Relaxed structures from a DFT study of the asymmetric 35.4° grain boundary (1 -4 1)/(-11 -4 5) (Σ27) in CsCl-type OsAl

They can include metastable forms and reference structures, such as a clean host or a free molecule. Learned potentials proposed many of the starting structures, and made any amorphous part.

A form of the boundary (128 Al and 128 Os atoms), relaxed in r2SCAN:
256
Lattice="9.9418 0 0.0006 -4.519 11.5035 0.0105 -4.1976 -2.0699 31.0363" pbc="T T T"
Al -0.456 9.601 0.007
Os 4.518 9.6 0.017
Os 8.13 0.844 0.689
Al 3.16 0.855 0.712
Os 0.02 4.675 0.681
Al 4.98 4.668 0.69
Al -3.178 8.533 0.728
Os 1.79 8.538 0.724
Al 2.285 3.596 1.38
Os 7.245 3.611 1.387
Os -0.917 7.477 1.415
Al 4.06 7.479 1.431
Al -4.074 11.303 1.429
Os 0.889 11.294 1.416
Al -0.453 2.523 2.092
Os 4.518 2.533 2.119
Al 1.361 6.388 2.104
Os 6.326 6.391 2.117
Os -1.828 10.24 2.139
Al 3.155 10.226 2.129
Al 6.779 1.516 2.816
Al -1.32 5.318 2.755
Os 3.653 5.305 2.801
Os 1.802 1.493 2.855
Al 0.426 9.177 2.852
Os 5.431 9.191 2.863
Os 9.01 0.421 3.547
Os 0.934 4.192 3.475
Al 5.883 4.203 3.489
Os 2.709 8.109 3.537
Al 4.013 0.44 3.585
Al -2.299 8.122 3.564
Os -1.787 3.198 4.195
Os -0.004 7.024 4.202
Al 4.956 7.079 4.228
Os 1.752 10.94 4.227
Al 3.179 3.171 4.261
Al -3.209 10.944 4.325
Os -2.683 5.906 4.835
Al 2.295 5.894 4.788
Al 3.995 9.838 4.925
Al 0.421 2.088 4.99
Os 5.431 2.1 5.034
Os -0.989 9.829 5.029
Al -0.368 4.828 5.492
Al 1.275 8.859 5.537
Al 7.715 1.154 5.591
Os 4.523 4.882 5.648
Os 2.702 1.127 5.777
Os -3.723 8.912 5.825
Al -1.449 7.668 6.194
Al 6.822 3.794 6.271
Al 4.831 -0.036 6.431
Os 3.41 7.765 6.43
Os 1.827 3.847 6.5
Os -0.24 -0.036 6.58
Al 5.896 6.677 6.678
Os 1.011 6.646 6.773
Al 4.289 2.771 7.199
Os -0.802 2.865 7.235
Al -2.236 10.522 7.234
Os -1.66 5.462 7.559
Os 3.205 5.563 7.74
Al 1.294 1.466 7.772
Al 3.248 10.029 7.808
Os 6.616 0.936 7.863
Os 4.816 7.833 8.604
Os 0.775 5.087 8.738
Al -0.336 7.449 8.664
Os 3.721 0.823 8.795
Os 6.013 5.512 8.76
Al -2.659 3.173 8.958
Os -4.23 10.102 8.956
Al -1.056 0.871 9.054
Al 2.467 3.24 9.121
Os 2.122 7.807 9.195
Al 0.657 10.21 9.29
Al -2.861 7.997 9.732
Os 4.788 3.64 9.932
Os -1.681 5.726 10.061
Al 3.344 5.769 10.149
Al 5.933 1.298 10.313
Os 1.101 1.385 10.297
Al -0.303 3.501 10.279
Os 2.907 10.677 10.338
Al -2.089 10.676 10.419
Os -0.679 8.484 10.806
Al 4.199 8.524 10.919
Al 0.681 6.296 11.096
Os 5.612 6.331 11.139
Os -1.692 1.847 11.433
Al 3.361 1.838 11.421
Os 1.95 4.06 11.376
Al -3.011 4.09 11.461
Os 4.66 -0.381 11.649
Al -0.283 -0.349 11.61
Al 1.598 8.993 11.872
Os -3.424 9.018 11.974
Os 2.888 6.801 12.313
Al -2.079 6.839 12.351
Os -0.728 4.614 12.535
Al 4.247 4.556 12.476
Os 5.561 2.355 12.629
Al 0.563 2.345 12.688
Al 6.904 0.153 12.823
Os 1.963 0.169 12.861
Al -1.198 9.499 13.167
Os 3.778 9.534 13.153
Os 0.213 7.322 13.432
Al -4.794 7.364 13.48
Os -3.472 5.122 13.71
Al 1.526 5.083 13.693
Os 2.857 2.845 13.84
Al -2.119 2.865 13.838
Al 4.217 0.646 14.024
Os -0.765 0.649 14.063
Al -3.9 10.004 14.344
Os 1.071 9.979 14.306
Al 2.455 7.828 14.634
Os -2.531 7.824 14.652
Os 3.793 5.597 14.837
Al -1.187 5.611 14.851
Al 5.122 3.345 14.992
Os 0.14 3.362 15.034
Al 1.487 1.15 15.239
Os 6.473 1.143 15.222
Al -2.098 -1.02 15.519
Os 2.873 -1.02 15.519
Os -5.246 8.319 15.817
Al -0.26 8.313 15.8
Al -3.895 6.118 16.046
Os 1.087 6.1 16.005
Os -2.566 3.866 16.202
Al 2.414 3.852 16.187
Al -1.228 1.635 16.404
Os 3.758 1.639 16.387
Os 0.156 -0.517 16.732
Al 5.127 -0.542 16.695
Al -2.991 8.816 17.014
Os 1.992 8.814 16.976
Os -1.631 6.617 17.198
Al 3.346 6.597 17.2
Os 4.698 4.341 17.328
Al -0.299 4.379 17.345
Os 1.014 2.14 17.606
Al 6.021 2.099 17.558
Os -2.551 -0.071 17.885
Al 2.425 -0.036 17.871
Al -5.678 9.309 18.216
Os -0.736 9.293 18.178
Al 0.664 7.118 18.35
Os -4.334 7.108 18.41
Os 1.955 4.849 18.503
Al -3.02 4.906 18.563
Al 3.306 2.623 18.688
Os -1.661 2.662 18.725
Os 4.651 0.445 19.065
Al -0.371 0.469 19.166
Os -3.433 9.843 19.39
Al 1.51 9.811 19.428
Al 4.238 5.372 19.577
Al -2.135 7.624 19.618
Os 2.919 7.616 19.605
Os -0.723 5.402 19.662
Os -4.385 3.131 19.9
Al 0.545 3.167 19.943
Al -2.972 0.938 20.119
Os 1.906 0.978 20.233
Al 3.316 -1.213 20.62
Os -1.68 -1.215 20.701
Os 0.126 8.078 20.742
Al -4.706 8.165 20.726
Al 1.53 5.962 20.759
Al -2.118 3.694 20.889
Os 2.908 3.736 20.977
Os -3.561 5.823 21.107
Al 4.088 1.465 21.307
Al 0.57 -0.748 21.749
Os -0.895 1.656 21.844
Al -1.24 6.223 21.918
Al 2.283 8.591 21.985
Os 5.457 -0.639 22.082
Al 3.886 6.29 22.081
Os -2.494 8.64 22.243
Os -4.786 3.951 22.279
Os 0.452 4.376 22.3
Os -3.589 1.629 22.434
Al 1.562 2.014 22.375
Al -2.021 -0.567 23.231
Os -5.389 8.526 23.176
Os -1.978 3.899 23.298
Al -0.067 7.997 23.267
Os 2.886 4.001 23.479
Al 3.463 -1.059 23.805
Os 2.029 6.597 23.804
Al -3.062 6.692 23.839
Os 0.216 2.817 24.265
Al -4.669 2.786 24.36
Os -0.6 5.615 24.539
Os 1.467 9.499 24.459
Os -2.183 1.698 24.608
Al -3.604 9.499 24.607
Al 2.676 1.795 24.844
Al -5.595 5.668 24.768
Os 4.95 0.55 25.214
Os -1.475 8.336 25.262
Os -3.296 4.581 25.391
Al -6.488 8.309 25.447
Al -0.048 0.604 25.501
Al 1.595 4.635 25.546
Os 2.216 -0.366 26.01
Os -4.204 7.363 26.005
Al 0.806 7.375 26.049
Al -2.769 -0.375 26.114
Os 3.91 3.556 26.203
Al -1.068 3.568 26.251
Al 4.436 -1.482 26.713
Os -0.525 -1.477 26.812
Al -3.729 2.383 26.811
Os 1.231 2.439 26.836
Al -1.953 6.292 26.778
Os 3.014 6.264 26.843
Al 3.526 1.341 27.475
Os -1.482 1.354 27.501
Al -4.657 5.26 27.55
Os -7.783 9.041 27.491
Al -2.786 9.022 27.454
Os 0.293 5.271 27.564
Os -4.204 0.271 28.176
Al 0.801 0.286 28.186
Os -2.426 4.158 28.238
Al -5.552 7.946 28.222
Os -0.575 7.97 28.183
Al 2.547 4.145 28.284
Al -1.928 -0.764 28.91
Os 3.055 -0.778 28.899
Os -5.099 3.072 28.922
Al -0.134 3.074 28.934
Os -3.291 6.929 28.92
Al 1.68 6.94 28.946
Os 0.338 -1.832 29.622
Al 5.301 -1.841 29.609
Al -2.833 1.983 29.608
Os 2.144 1.985 29.623
Os -6.018 5.851 29.652
Al -1.058 5.866 29.659
Os -0.563 0.925 30.315
Al 4.405 0.93 30.311
Al -3.753 4.794 30.349
Os -6.903 8.618 30.35
Al -1.934 8.608 30.326
Os 1.207 4.788 30.358
Os -3.292 -0.138 31.021
Al 1.683 -0.139 31.031
Al -6.457 3.682 31.036
Os -1.486 3.682 31.036

A form of the boundary (128 Al and 128 Os atoms), relaxed in r2SCAN:
256
Lattice="9.9418 0 0.0053 -4.519 11.5035 0.0064 -4.2753 -2.0495 31.0059" pbc="T T T"
Al -0.454 9.603 0.011
Os 4.513 9.596 0.019
Al 3.164 0.849 0.709
Os 8.13 0.846 0.693
Os 0.018 4.675 0.681
Al 4.979 4.673 0.696
Al -3.172 8.531 0.723
Os 1.793 8.536 0.719
Al 2.286 3.602 1.386
Os 7.243 3.607 1.386
Os -0.913 7.476 1.417
Al 4.06 7.469 1.429
Al -4.07 11.305 1.418
Os 0.889 11.298 1.418
Al -0.451 2.528 2.093
Os 4.517 2.537 2.118
Al 1.365 6.386 2.099
Os 6.325 6.395 2.121
Os -1.83 10.238 2.147
Al 3.143 10.231 2.136
Os 1.805 1.487 2.846
Al 6.774 1.512 2.825
Al -1.331 5.314 2.756
Os 3.654 5.309 2.815
Al 0.436 9.184 2.848
Os 5.428 9.188 2.841
Os 9.018 0.423 3.531
Os 0.929 4.2 3.47
Al 5.893 4.205 3.486
Os 2.717 8.104 3.532
Al 4.022 0.444 3.585
Al -2.308 8.117 3.57
Os -1.783 3.203 4.207
Os -0.011 7.027 4.18
Al 4.981 7.095 4.248
Al 3.159 3.165 4.268
Al -3.221 10.931 4.324
Os 1.753 10.933 4.253
Al 2.265 5.897 4.8
Os -2.678 5.904 4.86
Al 4.028 9.839 4.907
Al 0.445 2.096 4.968
Os 5.419 2.11 5.036
Os -0.997 9.832 5.015
Al 7.727 1.147 5.549
Al -0.364 4.837 5.499
Al 1.25 8.845 5.538
Os 4.513 4.875 5.618
Os 2.69 1.112 5.775
Os -3.699 8.916 5.886
Al -1.429 7.675 6.199
Al 6.799 3.777 6.304
Os 3.399 7.752 6.346
Al 4.812 -0.041 6.444
Os 1.816 3.871 6.537
Os -0.233 -0.038 6.578
Al 5.926 6.63 6.725
Os 0.989 6.653 6.802
Os -0.823 2.823 7.186
Al 4.262 2.775 7.2
Al -2.218 10.516 7.265
Os -1.64 5.43 7.579
Os 3.279 5.61 7.727
Os 6.656 0.95 7.789
Al 1.276 1.476 7.771
Al 3.208 10.045 7.781
Al 4.635 7.878 8.495
Al -0.367 7.485 8.663
Os 3.703 0.847 8.794
Os 0.819 5.167 8.795
Os -2.696 3.365 8.942
Os 5.916 5.517 8.865
Os -4.257 10.138 8.95
Al -1.103 0.911 9.061
Al 2.418 3.25 9.11
Os 2.098 7.838 9.206
Al 0.62 10.232 9.262
Al -2.936 8.028 9.623
Os 4.691 3.579 10.021
Al 3.313 5.746 10.144
Os -1.662 5.754 10.071
Al -0.387 3.481 10.161
Os 1.065 1.385 10.292
Al 5.947 1.358 10.253
Os 2.874 10.686 10.306
Al -2.126 10.68 10.389
Os -0.735 8.509 10.797
Al 4.182 8.588 10.892
Al 0.67 6.341 11.114
Os 5.602 6.358 11.163
Os -1.709 1.846 11.436
Al 3.311 1.836 11.433
Al -3.037 4.06 11.411
Os 1.895 4.061 11.367
Al -0.324 -0.356 11.596
Os 4.634 -0.359 11.617
Al 1.559 9.006 11.85
Os -3.466 8.988 11.932
Os 2.892 6.832 12.287
Al -2.075 6.855 12.354
Os -0.753 4.607 12.489
Al 4.189 4.559 12.471
Os 5.522 2.364 12.639
Al 0.534 2.346 12.677
Os 1.917 0.158 12.844
Al 6.875 0.159 12.782
Al -1.228 9.513 13.149
Os 3.74 9.535 13.146
Os 0.19 7.342 13.431
Al -4.826 7.378 13.516
Os -3.506 5.122 13.664
Al 1.501 5.105 13.67
Al -2.142 2.876 13.823
Os 2.824 2.855 13.841
Al 4.175 0.643 14.002
Os -0.804 0.65 14.029
Al -3.935 10.001 14.328
Os 1.047 9.988 14.292
Os -2.552 7.83 14.647
Al 2.428 7.831 14.633
Al -1.217 5.61 14.817
Os 3.753 5.597 14.832
Os 0.116 3.378 15.02
Al 5.092 3.368 14.998
Al 1.443 1.148 15.216
Os 6.438 1.146 15.184
Al -2.129 -1.013 15.505
Os 2.841 -1.013 15.505
Os -5.274 8.332 15.826
Al -0.279 8.33 15.794
Al -3.928 6.109 16.012
Os 1.048 6.1 15.99
Os -2.59 3.881 16.178
Al 2.381 3.868 16.193
Al -1.265 1.647 16.377
Os 3.715 1.648 16.363
Os 0.116 -0.51 16.718
Al 5.099 -0.523 16.682
Al -3.011 8.835 17.008
Os 1.968 8.828 16.981
Os -1.66 6.623 17.169
Al 3.306 6.602 17.187
Al -0.337 4.373 17.34
Os 4.67 4.356 17.346
Al 5.99 2.1 17.494
Os 0.974 2.136 17.578
Os -2.576 -0.058 17.864
Al 2.391 -0.036 17.861
Al -5.711 9.319 18.228
Os -0.754 9.32 18.166
Al 0.63 7.132 18.333
Os -4.358 7.114 18.37
Al -3.025 4.919 18.538
Os 1.917 4.871 18.52
Os -1.728 2.646 18.723
Al 3.239 2.622 18.656
Os 4.63 0.49 19.077
Al -0.395 0.472 19.16
Os -3.47 9.837 19.393
Al 1.488 9.833 19.414
Os -0.731 5.416 19.643
Al 4.201 5.418 19.599
Al -2.148 7.642 19.577
Os 2.873 7.632 19.574
Os -4.438 3.119 19.847
Al 0.494 3.137 19.896
Al -3.018 0.89 20.118
Os 1.899 0.969 20.213
Al 3.29 -1.202 20.62
Os -1.71 -1.209 20.704
Os 0.099 8.093 20.717
Al 1.551 5.997 20.849
Al -4.784 8.12 20.757
Al -2.149 3.732 20.866
Os 2.825 3.724 20.939
Os -3.527 5.899 20.989
Al 4.1 1.45 21.387
Al 0.544 -0.755 21.748
Os -0.934 1.64 21.803
Al -1.254 6.228 21.9
Al 2.266 8.566 21.949
Os 5.421 -0.66 22.059
Os -4.752 3.96 22.144
Os 3.859 6.112 22.068
Os 0.345 4.311 22.214
Os -2.539 8.63 22.216
Al 1.531 1.993 22.347
Al -3.471 1.6 22.515
Al -2.044 -0.568 23.229
Al -0.112 8.002 23.239
Os -5.493 8.527 23.221
Os -2.115 3.868 23.282
Os 2.804 4.048 23.431
Al 3.382 -1.038 23.744
Al -3.098 6.703 23.809
Os 1.987 6.655 23.824
Os 0.175 2.825 24.208
Al -4.762 2.847 24.284
Os 1.397 9.516 24.432
Os -0.652 5.607 24.473
Al -3.648 9.518 24.565
Os -2.236 1.725 24.663
Al -5.636 5.701 24.706
Al 2.593 1.803 24.811
Os 4.863 0.561 25.124
Os -1.526 8.366 25.234
Os -3.349 4.603 25.392
Al -0.086 0.632 25.471
Al 1.528 4.641 25.511
Al -6.564 8.33 25.46
Os 2.161 -0.354 25.995
Os -4.255 7.368 25.974
Al 0.719 7.381 26.042
Al -2.864 -0.362 26.102
Os 3.842 3.574 26.15
Al -1.101 3.581 26.21
Al 4.385 -1.453 26.686
Al -1.995 6.313 26.741
Os -0.589 -1.455 26.757
Al -3.817 2.383 26.762
Os 1.175 2.451 26.829
Os 2.947 6.274 26.803
Al 3.472 1.361 27.44
Al -2.858 9.034 27.425
Os -1.553 1.374 27.478
Al -4.729 5.273 27.524
Os 0.235 5.278 27.539
Os -7.854 9.055 27.478
Os -4.264 0.29 28.169
Al 0.728 0.294 28.161
Os -2.49 4.169 28.194
Al -5.61 7.966 28.184
Os -0.642 7.99 28.164
Al 2.495 4.163 28.253
Al -1.979 -0.753 28.874
Os 2.994 -0.76 28.862
Os -5.161 3.083 28.888
Al -0.201 3.092 28.911
Os -3.353 6.941 28.891
Al 1.615 6.95 28.917
Os 0.275 -1.821 29.592
Al 5.234 -1.827 29.592
Al -2.896 2.008 29.581
Os 2.077 2.001 29.593
Os -6.079 5.871 29.624
Al -1.122 5.875 29.624
Os -0.629 0.941 30.29
Al 4.336 0.947 30.287
Al -3.815 4.805 30.313
Os 1.146 4.803 30.328
Os -6.966 8.632 30.316
Al -2 8.629 30.301
Os -3.35 -0.118 30.99
Al 1.618 -0.125 30.999
Al -6.535 3.702 31.006
Os -1.564 3.702 31.006

A form of the boundary (136 Al and 136 Os atoms), relaxed in r2SCAN:
272
Lattice="9.9418 0 -0.0003 -4.519 11.5035 -0.0026 -2.1803 2.9569 32.7424" pbc="T T T"
Os 0 0 0
Al 4.971 0 0
Os 1.808 3.83 0.011
Al 6.771 3.842 0.022
Os -0.92 2.772 0.733
Al 4.063 2.78 0.724
Os 0.9 6.601 0.688
Al 5.866 6.604 0.702
Al -2.253 10.427 0.702
Os 2.736 10.434 0.679
Al 1.343 1.72 1.449
Os 6.321 1.713 1.434
Os -1.824 5.546 1.414
Al 3.153 5.548 1.411
Os 0.012 9.37 1.379
Al 4.997 9.353 1.381
Al 8.579 0.649 2.138
Os 3.627 0.652 2.122
Al 0.459 4.472 2.105
Os -2.712 8.283 2.098
Al 2.252 8.287 2.097
Os 5.397 4.485 2.151
Os 2.714 3.431 2.845
Os 4.501 7.232 2.828
Al -0.433 7.258 2.797
Os -3.614 11.081 2.808
Al 1.403 11.064 2.768
Al 7.637 3.425 2.851
Os 1.81 6.153 3.548
Al -1.341 9.982 3.47
Os 3.644 9.977 3.471
Os -0.029 2.362 3.583
Al 4.937 2.401 3.592
Al 6.709 6.154 3.581
Al 2.291 1.342 4.227
Os -0.931 5.114 4.194
Os 0.925 8.945 4.201
Al 5.884 8.923 4.214
Os 7.208 1.352 4.267
Al 4.066 5.135 4.319
Os 0.076 11.715 4.829
Al 1.339 4.068 4.943
Os -1.819 7.838 4.905
Al 4.896 11.7 4.905
Al 3.117 7.838 4.954
Os 6.281 4.011 5.09
Os -2.7 10.705 5.52
Al 2.361 10.685 5.493
Al 0.455 6.791 5.571
Al -1.383 3.095 5.735
Os 3.554 3.062 5.817
Os 5.366 6.843 5.778
Al -0.533 9.595 6.192
Os 0.821 1.926 6.344
Al -2.335 5.743 6.275
Os 4.49 9.553 6.294
Al 5.807 1.903 6.528
Os 2.583 5.649 6.584
Al 3.388 0.796 6.806
Al -3.064 8.643 6.945
Os 1.666 8.562 7.045
Os 8.133 1.029 7.128
Al 4.935 4.736 7.207
Al -4.053 11.181 7.509
Os -0.91 7.378 7.626
Os 1.085 10.994 7.593
Al 3.786 7.509 7.723
Os 1.114 3.868 7.798
Os 7.01 3.659 8.244
Os -0.938 4.998 8.373
Os -1.635 10.521 8.441
Al 3.533 10.538 8.478
Al 1.917 1.497 8.631
Os 1.524 6.558 8.916
Al 6.652 6.511 8.971
Os 5.427 8.872 8.956
Os 4.368 1.918 9.114
Al 0.221 8.895 9.105
Al -0.752 2.26 9.247
Al 3.05 4.32 9.293
Os 2.504 9.048 10.022
Os -4.066 11.374 9.998
Al 1.204 11.361 9.983
Os 5.358 4.618 10.151
Al -2.376 9.032 10.242
Os -1.016 6.859 10.272
Al 3.962 6.906 10.287
Al 6.583 2.428 10.615
Al 0.334 4.731 10.582
Os 1.587 2.57 10.694
Al -1.539 11.844 10.882
Os 3.596 11.832 10.921
Al 4.767 9.488 11.337
Os -0.201 9.663 11.334
Os 6.198 7.335 11.395
Al 1.176 7.413 11.484
Os 2.567 5.233 11.599
Al 7.519 5.182 11.639
Al 3.916 3.032 11.725
Os -1.108 2.991 11.833
Os 0.703 12.35 12.146
Al -4.195 12.415 12.29
Al 2.113 10.136 12.38
Os -2.898 10.182 12.41
Os 3.422 7.877 12.633
Al -1.556 7.923 12.664
Al 4.813 5.679 12.765
Os -0.203 5.725 12.859
Os 6.142 3.505 12.977
Al 1.17 3.548 13.064
Al 7.493 1.321 13.301
Os 2.58 1.374 13.282
Os 4.342 10.636 13.571
Al -0.653 10.657 13.616
Os 0.721 8.435 13.825
Al 5.703 8.421 13.769
Al 2.062 6.2 14.01
Os 7.031 6.217 14.019
Al -1.575 4.026 14.224
Os 3.443 4.018 14.193
Al 4.812 1.842 14.49
Os -0.195 1.862 14.532
Os 1.62 11.13 14.732
Al -3.338 11.165 14.739
Os -2.003 8.94 14.991
Al 2.987 8.932 14.969
Al -0.652 6.73 15.213
Os 4.339 6.712 15.164
Os 0.703 4.524 15.424
Al 5.69 4.496 15.386
Al 2.084 2.338 15.649
Os 7.053 2.312 15.665
Os -1.095 11.645 15.92
Al 3.885 11.616 15.886
Os 5.248 9.432 16.136
Al 0.262 9.444 16.176
Os 1.621 7.226 16.372
Al 6.592 7.226 16.371
Os -2.006 5.021 16.607
Al 2.98 5.009 16.567
Os 4.336 2.808 16.823
Al -0.643 2.837 16.857
Os -3.812 12.141 17.078
Al 1.158 12.114 17.094
Os 2.538 9.929 17.319
Al -2.448 9.956 17.357
Al 3.893 7.722 17.53
Os -1.097 7.741 17.579
Al 0.255 5.52 17.774
Os 5.245 5.513 17.752
Os 1.622 3.322 18.011
Al 6.579 3.288 18.004
Os 3.437 12.591 18.211
Al -1.57 12.61 18.253
Al 4.816 10.426 18.519
Os -0.201 10.434 18.55
Os -3.79 8.236 18.724
Al 1.18 8.253 18.733
Os 2.52 6.017 18.918
Al -2.461 6.031 18.974
Al 3.894 3.796 19.127
Os -1.1 3.816 19.172
Al -4.252 13.132 19.442
Os 0.662 13.079 19.461
Al 2.072 10.905 19.679
Os -2.9 10.947 19.766
Os 3.444 8.728 19.884
Al -1.572 8.774 19.978
Al 4.797 6.53 20.079
Os -0.181 6.575 20.11
Os 6.14 4.271 20.333
Al 1.129 4.316 20.363
Al 7.437 2.038 20.453
Os 2.539 2.103 20.597
Os 4.35 11.462 20.91
Al -0.675 11.42 21.018
Os 0.675 9.219 21.144
Al -4.277 9.271 21.104
Al 2.066 7.039 21.259
Os -2.956 7.118 21.348
Os 3.443 4.79 21.409
Al -1.526 4.965 21.406
Os -0.355 2.621 21.822
Al 4.78 2.609 21.861
Os 1.654 11.883 22.049
Al -3.341 12.025 22.128
Al 2.907 9.722 22.161
Al 5.617 5.421 22.501
Al -0.721 7.547 22.456
Os 4.258 7.594 22.471
Os -2.117 9.835 22.592
Os 7.307 3.079 22.745
Os 0.737 5.405 22.721
Al 2.038 3.091 22.76
Al 0.191 10.132 23.45
Al 3.993 12.193 23.496
Al 3.02 5.557 23.638
Os -1.127 12.535 23.629
Os -2.185 5.58 23.787
Al -3.41 7.941 23.772
Os 1.718 7.894 23.827
Al 1.325 12.956 24.112
Al -0.291 3.915 24.265
Os 4.876 3.931 24.302
Os 4.179 9.455 24.37
Os -3.768 10.794 24.499
Os 2.127 10.584 24.945
Al -0.545 6.944 25.02
Os 2.157 3.459 25.15
Os 4.152 7.075 25.117
Al 7.294 3.271 25.234
Al -1.694 9.717 25.536
Os -4.891 13.424 25.615
Os 1.576 5.891 25.698
Al 6.305 5.81 25.798
Al -0.147 13.656 25.937
Os 0.658 8.803 26.159
Al -2.566 12.55 26.215
Os -1.249 4.9 26.449
Os 2.421 12.526 26.399
Al 5.577 8.71 26.468
Al 3.775 4.858 26.551
Os -0.313 11.39 26.926
Os -2.124 7.61 26.965
Al 4.625 11.358 27.008
Os 5.942 3.747 27.223
Al 0.881 3.767 27.25
Al 2.786 7.662 27.172
Os -3.039 10.442 27.653
Al -1.655 2.752 27.838
Al 0.124 6.615 27.789
Os 5.061 6.614 27.838
Al 1.903 10.385 27.8
Os 3.166 2.737 27.914
Al -0.825 9.318 28.424
Al -2.643 5.529 28.529
Os 2.316 5.508 28.542
Os 4.172 9.339 28.549
Os -3.966 13.101 28.476
Al 0.95 13.11 28.516
Al -3.467 8.298 29.162
Os 1.432 8.3 29.195
Al -1.695 12.052 29.151
Os 3.27 12.091 29.16
Os -0.402 4.476 29.272
Al 4.583 4.471 29.273
Os 6.856 3.371 29.935
Os -1.259 7.221 29.915
Al 3.674 7.195 29.946
Al -4.396 11.028 29.892
Os 0.528 11.021 29.898
Al 1.839 3.389 29.975
Al 0.989 6.165 30.646
Os 5.953 6.17 30.645
Os -2.155 9.968 30.592
Al 2.783 9.981 30.638
Al -5.338 13.804 30.605
Os -0.386 13.801 30.621
Al 0.088 8.904 31.332
Os 5.066 8.906 31.329
Os -3.079 12.74 31.309
Al 1.898 12.733 31.294
Al -1.755 5.1 31.362
Os 3.23 5.082 31.364
Al 5.494 4.025 32.041
Al -2.625 7.849 32.041
Al -0.821 11.673 32.019
Os 4.162 11.681 32.01
Os 0.506 4.019 32.064
Os 2.342 7.852 32.055
Al -3.529 10.611 32.721
Os 1.433 10.623 32.732
